Relaxed structures: Lu3Si5 on AlGaSb2(110)

The contact is strained to fit the semiconductor's face, in one or more orientations, and the learned potential PET-MAD chose the terminations. DFT then relaxed each cell, with the semiconductor's middle held.

A periodic cell with two interfaces (Al18Ga20Lu27Sb39Si37), relaxed in r2SCAN:
141
Lattice="0 6.1521 0 -13.0747 0 0 -0.831 0.148 42.0881" pbc="T T T"
Sb -10.896 1.532 1.09
Sb -6.537 1.532 1.09
Sb -2.179 1.532 1.09
Ga -13.075 6.152 1.09
Ga -8.716 6.152 1.09
Ga -4.358 6.152 1.09
Al -10.896 3.076 3.269
Al -6.537 3.076 3.269
Al -2.179 3.076 3.269
Sb -13.075 4.62 3.269
Sb -8.716 4.62 3.269
Sb -4.358 4.62 3.269
Sb -10.896 1.532 5.448
Sb -6.537 1.532 5.448
Sb -2.179 1.532 5.448
Ga -13.075 6.152 5.448
Ga -8.717 6.152 5.448
Ga -4.358 6.152 5.448
Al -10.856 3.128 7.545
Al -2.195 3.093 7.6
Sb -13.071 4.611 7.615
Al -6.513 3.042 7.653
Sb -8.662 4.633 7.662
Sb -4.369 4.628 7.654
Sb -10.839 1.46 9.586
Sb -2.199 1.479 9.71
Ga -13.072 6.179 9.768
Sb -6.477 1.541 9.877
Ga -8.634 6.144 9.894
Ga -4.343 6.079 9.916
Al -10.928 3.131 11.566
Al -2.164 3.064 11.803
Sb -13.122 4.688 11.953
Al -6.423 3.047 12.104
Sb -8.675 4.613 12.127
Sb -4.25 4.666 12.232
Sb -11.265 1.539 13.591
Sb -1.762 1.644 14.054
Ga -8.902 0.586 14.226
Lu -11.046 4.69 14.213
Sb -6.536 1.632 14.355
Lu -1.571 4.728 14.886
Ga -4.721 4.685 15.12
Lu -7.456 4.487 15.792
Lu -12.741 1.698 16.144
Si -3.165 2.75 16.215
Si -3.406 0.359 16.291
Si -10.062 3.33 16.444
Si -9.856 5.877 16.571
Lu -5.693 1.722 17.216
Lu -12.191 4.801 17.471
Si -1.62 5.756 17.587
Si -8.277 2.547 17.709
Si -1.42 3.354 17.812
Si -7.903 0.218 17.971
Lu -4.105 4.56 18.362
Lu -10.593 1.442 18.686
Si -6.819 4.08 18.726
Si -13.314 1.027 18.916
Lu -2.943 1.478 19.329
Lu -9.474 4.549 19.413
Si -5.764 0.27 19.657
Si -12.291 3.322 19.81
Si -5.389 2.597 19.922
Si -11.939 5.639 20.125
Lu -7.961 1.739 20.522
Lu -1.439 4.792 20.498
Si -3.999 5.65 21.053
Si -10.545 2.606 21.218
Si -3.652 3.348 21.381
Si -10.183 0.291 21.477
Lu -6.447 4.541 21.678
Lu -12.974 1.456 21.834
Si -2.594 0.984 22.213
Si -9.125 4.138 22.248
Lu -5.3 1.443 22.624
Lu -11.817 4.561 22.803
Si -8.08 0.297 23.022
Si -1.554 3.359 23.037
Si -7.701 2.606 23.309
Si -1.2 5.655 23.421
Lu -3.752 4.81 23.936
Lu -10.306 1.735 23.984
Si -6.343 5.581 24.346
Si -12.902 2.624 24.538
Si -5.885 3.24 24.747
Si -12.532 0.282 24.839
Lu -2.284 1.552 25.084
Lu -8.79 4.528 25.066
Si -4.96 0.936 25.504
Si -11.425 4.05 25.729
Lu -7.655 1.392 25.859
Lu -1.049 4.622 26.26
Si -10.378 0.203 26.46
Si -3.741 3.497 26.539
Si -9.952 2.507 26.835
Si -3.427 5.883 26.88
Lu -6.038 4.841 27.041
Lu -12.555 1.706 27.248
Si -2.045 2.559 27.925
Si -8.511 5.651 28.005
Si -8.117 3.268 28.106
Lu -5.199 1.747 28.209
Lu -11.038 4.519 28.526
Lu -3.403 4.656 29.371
Ga -0.764 6.082 29.377
Ga -6.196 5.516 29.76
Sb -11.693 1.716 30.085
Ga -9.425 0.256 30.239
Sb -3.019 1.541 30.198
Sb -7.403 1.887 30.36
Sb -0.817 4.834 32.027
Al -11.798 3.181 32.293
Al -2.939 3.206 32.319
Sb -9.598 4.744 32.325
Sb -5.157 4.809 32.252
Al -7.347 3.339 32.528
Ga -0.835 6.227 34.373
Ga -9.604 0.159 34.476
Ga -5.157 0.168 34.459
Sb -7.383 1.626 34.53
Sb -11.772 1.673 34.477
Sb -2.972 1.673 34.478
Al -11.727 3.224 36.64
Al -7.368 3.224 36.64
Al -3.01 3.224 36.64
Sb -9.548 4.768 36.64
Sb -5.189 4.768 36.64
Sb -0.831 4.768 36.64
Ga -9.548 0.148 38.819
Ga -5.189 0.148 38.819
Ga -0.831 0.148 38.819
Sb -11.727 1.68 38.819
Sb -7.368 1.68 38.819
Sb -3.01 1.68 38.819
Al -11.727 3.224 40.998
Al -7.368 3.224 40.998
Al -3.01 3.224 40.998
Sb -9.548 4.768 40.998
Sb -5.189 4.768 40.998
Sb -0.831 4.768 40.998

A periodic cell with two interfaces (Al18Ga20Lu27Sb39Si38), relaxed in r2SCAN:
142
Lattice="0 6.1521 0 -13.0747 0 0 2.9922 -2.18 42.1246" pbc="T T T"
Ga -8.717 0 1.09
Ga -4.358 0 1.09
Ga 0 0 1.09
Sb -10.896 1.532 1.09
Sb -6.537 1.532 1.09
Sb -2.179 1.532 1.09
Al -10.896 3.076 3.269
Al -6.537 3.076 3.269
Al -2.179 3.076 3.269
Sb -8.716 4.62 3.269
Sb -4.358 4.62 3.269
Sb 0 4.62 3.269
Ga -8.717 0 5.448
Ga -4.358 0 5.448
Ga 0 0 5.448
Sb -10.896 1.532 5.448
Sb -6.537 1.532 5.448
Sb -2.179 1.532 5.448
Al -10.896 3.162 7.512
Al -2.196 3.089 7.632
Sb -8.674 4.622 7.609
Sb -0.025 4.651 7.634
Al -6.508 3.055 7.652
Sb -4.365 4.643 7.66
Sb -10.871 1.536 9.567
Ga -8.69 0.019 9.773
Ga -0.025 0.086 9.79
Sb -2.204 1.583 9.835
Ga -4.322 -0.026 9.899
Sb -6.499 1.551 9.882
Al -10.953 3.27 11.532
Sb -0.12 4.667 11.945
Al -6.507 3.116 12.09
Sb -8.733 4.711 12.057
Al -2.327 2.887 12.198
Sb -4.33 4.704 12.203
Sb -11.347 1.476 13.356
Ga -3.213 0.714 13.675
Lu -8.547 0.901 13.986
Ga -0.733 -0.186 14.415
Sb -5.763 1.962 14.454
Lu -11.067 4.605 14.607
Sb -1.266 2.964 14.845
Ga -8.094 4.603 15.431
Lu -5.315 4.96 15.556
Si -2.726 -0.039 16.241
Lu 0.978 1.612 16.158
Si -9.368 2.749 16.39
Si -9.552 0.381 16.561
Si -3.044 3.786 16.57
Lu -7.002 1.549 17.241
Lu -0.484 4.691 17.275
Si -4.425 0.735 17.653
Si -11.024 3.766 17.678
Si -4.807 3.064 17.987
Si -11.335 -0.094 18.137
Lu -2.025 1.826 18.456
Lu -8.561 4.829 18.526
Si -5.855 -0.798 18.748
Si 0.674 2.256 18.879
Lu -9.708 1.789 19.336
Lu -3.184 4.881 19.39
Si -0.393 -0.071 19.717
Si -6.864 3.004 19.692
Si -7.242 0.676 19.977
Si -0.734 3.765 20.019
Lu -4.689 1.539 20.545
Lu -11.235 4.606 20.563
Si -2.124 0.691 21.125
Si -8.647 3.73 21.113
Si -8.975 -0.1 21.391
Si -2.476 3 21.414
Lu 0.32 1.796 21.746
Lu -6.223 4.875 21.741
Si -3.534 -0.834 22.229
Si -10.06 2.214 22.215
Lu -7.371 1.795 22.735
Lu -0.846 4.876 22.724
Si -11.12 -0.089 23.042
Si -4.577 2.992 23.053
Si 1.602 3.74 23.342
Si -4.936 0.677 23.355
Lu -2.361 1.534 23.92
Lu -8.896 4.614 23.912
Si 0.222 0.708 24.436
Si -6.32 3.778 24.448
Si -6.699 -0.065 24.788
Si -0.157 3.022 24.78
Lu -10.397 1.803 25.064
Lu -3.841 4.845 25.104
Si -1.163 -0.813 25.617
Si -7.721 2.312 25.625
Lu 1.529 -1.248 25.967
Lu -5.022 1.795 26.006
Si -8.788 -0.028 26.39
Si -2.229 2.985 26.419
Si -2.598 0.681 26.788
Si -9.152 3.807 26.769
Lu 0 1.509 27.179
Lu -6.609 4.651 27.226
Si -4.088 3.653 27.915
Si -10.534 0.602 28.013
Si -4.372 -0.125 28.104
Si -10.835 2.953 28.117
Lu -1.485 -1.367 28.417
Lu -8.021 1.773 28.411
Lu -2.695 1.812 29.485
Sb 0.824 -0.248 29.965
Sb -7.924 -0.702 30.113
Ga -5.791 3.771 30.053
Ga -10.228 4.061 30.225
Sb -3.514 -0.833 30.634
Sb -1.325 2.644 32.147
Al -7.931 0.852 32.303
Al 0.772 1.005 32.322
Sb -5.75 2.392 32.345
Sb -10.09 2.468 32.358
Al -3.46 1.053 32.545
Sb -3.549 -0.674 34.547
Sb -7.933 -0.637 34.507
Sb 0.804 -0.62 34.466
Ga -10.097 3.99 34.524
Ga -5.769 3.984 34.493
Ga -1.356 3.979 34.479
Al -7.903 0.896 36.677
Al -3.545 0.896 36.677
Al 0.813 0.896 36.677
Sb -10.083 2.44 36.677
Sb -5.724 2.44 36.677
Sb -1.366 2.44 36.677
Sb -7.903 -0.648 38.856
Sb -3.545 -0.648 38.856
Sb 0.813 -0.648 38.856
Ga -10.083 3.972 38.856
Ga -5.724 3.972 38.856
Ga -1.366 3.972 38.856
Al -7.903 0.896 41.035
Al -3.545 0.896 41.035
Al 0.813 0.896 41.035
Sb -10.083 2.44 41.035
Sb -5.724 2.44 41.035
Sb -1.366 2.44 41.035
